Relaxed structures from a DFT study of a regular O atom near the interface of amorphous Al2O3 on amorphous InGa3Zn2O8

They can include metastable forms and reference structures, such as a clean host or a free molecule. Learned potentials proposed many of the starting structures, and made any amorphous part.

A reaction's end (Al52Ga30HIn10O158Zn20, charge +1), relaxed in HSE06:
271
Lattice="11 0 0 0 11 0 0 0 25.3497" pbc="T T T"
O 7.856 9.331 0.205
O 0.272 9.919 0.254
In 2.551 3.909 0.416
Ga 8.438 3.946 0.355
Zn 7.53 0.285 0.627
O 5.557 7.208 0.643
Zn 3.58 0.669 0.693
Ga 9.581 9.088 0.929
Ga 5.52 5.273 0.983
Ga 3.459 7.373 0.993
O 5.811 3.202 1.148
O 3.673 5.489 1.137
O 9.074 5.488 1.201
O 1.536 7.765 1.191
In 0.069 6.214 1.308
O 2.997 2.303 1.67
O 9.048 2.823 1.65
Zn 0.003 2.876 1.706
O 3.289 10.085 1.721
O 0.374 0.982 1.754
Zn 1.424 9.747 1.892
O 8.986 10.555 2.106
O 6.3 0.373 2.153
O 0.84 4.47 2.338
O 9.89 7.823 2.334
Ga 6.07 2.117 2.585
O 5.992 5.541 2.794
Zn 8.348 6.421 2.802
O 3.958 7.818 2.768
Ga 10.273 0.391 3.141
O 7.263 8.008 3.062
Zn 8.759 3.628 3.357
Ga 5.637 7.313 3.371
Ga 3.858 9.86 3.439
In 7.292 10.021 3.434
Ga 2.858 2.025 3.458
O 0.376 9.862 3.601
O 4.679 2.555 3.836
O 0.942 6.726 3.841
O 7.289 2.441 3.929
Zn 4.789 4.592 3.922
Ga 10.724 8.103 3.968
O 2.889 0.351 4.108
Ga 1.3 4.814 4.09
O 10.003 1.865 4.279
O 8.702 5.235 4.322
Zn 2.791 7.146 4.281
O 5.434 9.734 4.361
O 1.798 2.958 4.583
O 3.119 5.237 4.676
O 8.645 10.675 4.913
O 2.964 8.916 5.009
Zn 1.623 10.357 5.119
Ga 8.298 1.507 5.214
O 5.177 7.221 5.179
Ga 5.484 2.449 5.553
O 5.904 4.255 5.622
O 10.039 8.021 5.635
O 0.532 4.699 5.814
Zn 10.68 2.927 5.902
Ga 4.617 8.846 5.965
O 6.638 1.139 6.1
In 7.793 4.987 6.22
Zn 4.79 5.856 6.424
O 8.739 2.851 6.494
In 2.437 3.848 6.537
Zn 10.748 6.332 6.594
O 4.05 2.435 6.728
In 9.109 9.572 6.689
O 0.593 10.3 6.693
O 4.537 10.435 6.977
O 7.094 9.169 7.221
Ga 6.306 10.809 7.38
O 0.949 2.476 7.454
O 9.188 5.715 7.469
O 1.32 7.072 7.481
O 3.614 5.082 7.738
O 6.304 6.001 7.656
Zn 1.488 0.603 7.782
O 4.219 8.041 7.772
Ga 0.855 8.764 7.785
O 8.857 0.259 8.066
Ga 4.441 1.915 8.44
In 8.034 2.209 8.479
O 10.108 8.868 8.472
O 6.122 1.161 8.69
Zn 2.876 6.704 8.69
Ga 3.859 9.778 8.654
In 6.172 7.816 8.774
O 3.148 0.732 8.883
O 2.04 9.517 8.922
Ga 5.451 4.824 8.951
O 7.123 3.983 9.069
Ga 0.365 2.739 9.231
Zn 8.781 5.121 9.239
O 9.64 3.207 9.52
O 4.49 3.29 9.647
O 5.478 9.697 9.614
O 0.258 0.868 9.695
O 1.614 3.953 9.83
Ga 9.596 10.928 9.769
Ga 9.493 7.905 9.906
O 4.861 6.291 9.959
O 7.779 7.297 9.963
O 10.078 6.238 10.345
Zn 1.933 0.052 10.372
Zn 6.286 0.236 10.563
O 8.214 0.994 10.551
O 2.137 6.917 10.637
Ga 3.084 3.344 10.822
O 9.782 9.469 10.978
In 0.752 5.416 11.154
O 2.978 9.807 11.359
O 2.44 1.762 11.534
In 9.124 2.582 11.652
Zn 7.817 6.305 11.737
Ga 4.414 6.362 11.754
Ga 2.199 8.286 11.907
O 10.969 3.536 11.968
O 3.547 4.661 12.038
O 5.321 1.013 12.07
O 8.205 4.448 12.145
O 6.057 6.903 12.405
Zn 3.678 0.152 12.551
O 10.296 1.108 12.827
Ga 1.079 1.562 12.821
Ga 9.843 9.081 12.822
O 3.482 7.454 12.988
O 8.482 7.833 12.957
O 0.624 8.314 12.987
O 0.628 5.632 13.269
Ga 6.184 1.853 13.415
O 1.963 0.085 13.53
Ga 6.722 8.235 13.529
O 8.027 2.106 13.616
O 5.99 3.662 13.676
Al 0.051 4.047 13.68
Zn 4.117 4.131 13.769
Al 7.819 4.077 13.828
O 6.554 10.024 13.791
O 1.286 2.86 14.075
Al 0.707 7.041 14.26
O 9.712 10.023 14.395
Ga 9.444 0.946 14.567
O 9.546 4.035 14.591
O 7.499 5.589 14.797
Al 3.732 7.483 14.824
O 4.204 5.694 15.023
O 5.522 1.352 15.123
O 5.771 7.602 15.088
O 3.35 9.291 15.083
Al 1.996 10.474 15.154
O 2.085 6.769 15.269
O 10.332 7.281 15.298
Al 6.486 10.836 15.322
O 3.304 3.415 15.501
Al 5.878 5.777 15.616
Al 8.781 6.486 15.718
Al 1.458 2.502 15.847
O 8.089 0.357 15.901
O 10.55 1.899 15.882
Al 2.559 5.106 15.875
Al 9.954 8.994 15.88
O 2.304 0.951 16.055
O 0.86 4.269 16.121
O 8.287 8.211 16.085
O 0.664 9.663 16.053
Al 4.807 2.686 16.17
Al 9.881 3.573 16.381
O 5.845 4.113 16.473
O 5.747 9.797 16.517
Al 6.604 8.203 16.713
Al 4.074 9.362 16.708
O 8.166 2.871 16.923
O 9.039 5.186 16.927
O 4.077 7.651 16.995
O 6.719 6.366 17.165
Al 7.378 4.409 17.325
Al 8.067 1.216 17.455
O 2.688 5.298 17.615
O 4.382 1.943 17.672
O 2.938 10.188 17.654
O 1.61 2.529 17.807
Al 1.166 9.624 17.788
Al 2.748 1.023 17.925
Al 2.9 6.975 18.108
O 10.376 3.468 18.217
Al 1.225 4.346 18.216
O 1.46 7.96 18.236
O 10.265 9.117 18.173
O 6.629 0.623 18.294
O 6.892 8.519 18.444
O 9.435 0.822 18.504
O 0.96 0.206 18.607
Al 0.004 1.813 18.566
O 0.185 5.754 18.562
Al 9.547 5.065 18.937
Al 7.309 6.817 18.902
Al 10.807 7.446 18.962
O 7.557 4.768 19.052
O 9.045 6.855 19.096
Al 5.221 1.555 19.216
Al 6.467 10.087 19.304
Al 9.535 10.259 19.371
O 3.467 0.933 19.669
O 3.517 6.799 19.742
O 4.866 9.331 19.723
O 1.917 4.266 20.028
O 6.009 6.409 20.095
O 6.086 2.843 20.172
O 8.011 10.033 20.219
O 0.549 1.901 20.277
Al 1.063 0.157 20.485
Al 6.229 4.616 20.46
Al 4.877 7.769 20.543
O 5.77 0.426 20.569
O 2.179 9.745 20.587
O 9.878 4.732 20.668
O 0.244 7.495 20.69
Al 3.865 10.483 20.675
Al 3.001 5.468 20.767
O 10.497 10.364 20.812
Al 1.401 3.056 21.224
O 4.443 4.578 21.319
Al 0.149 5.817 21.52
Al 1.787 8.168 21.523
Al 6.684 1.69 21.56
O 6.591 8.232 21.672
O 7.291 5.052 21.905
O 1.906 6.27 21.898
O 3.69 8.241 21.85
Al 7.715 9.584 21.904
O 8.326 2.44 21.997
Al 8.918 4.327 22.113
O 1.103 0.414 22.281
O 2.779 2.491 22.263
O 0.523 4.014 22.393
Al 6.667 6.634 22.484
O 3.977 10.95 22.473
Al 10.711 10.233 22.621
O 7.035 0.058 22.715
Al 4.252 3.426 22.652
O 9.863 6.006 22.791
O 9.198 9.101 22.765
O 5.708 2.446 22.86
Al 2.567 0.865 23.037
O 0.886 8.839 23.037
O 5.149 6.46 23.25
Al 4.244 7.903 23.463
Al 5.425 10.805 23.505
Al 8.813 1.843 23.598
Al 9.384 7.497 23.561
O 10.071 0.611 23.908
O 7.662 7.122 23.94
O 9.354 3.659 23.963
Al 0.142 4.011 24.072
O 5.455 9.127 24.064
O 4.154 3.522 24.421
H 7.178 5.601 24.582
O 2.944 8.007 24.619
O 2.167 0.584 24.693
Al 5.736 2.518 24.756
Al 1.128 8.412 24.785
O 5.168 0.819 24.915
O 7.576 1.95 24.866
O 6.869 4.784 25.032
O 0.998 5.195 25.017
O 10.36 7.707 25.007
Al 6.634 8.185 25.013
O 0.606 2.64 25.092
Al 0.469 0.782 25.238
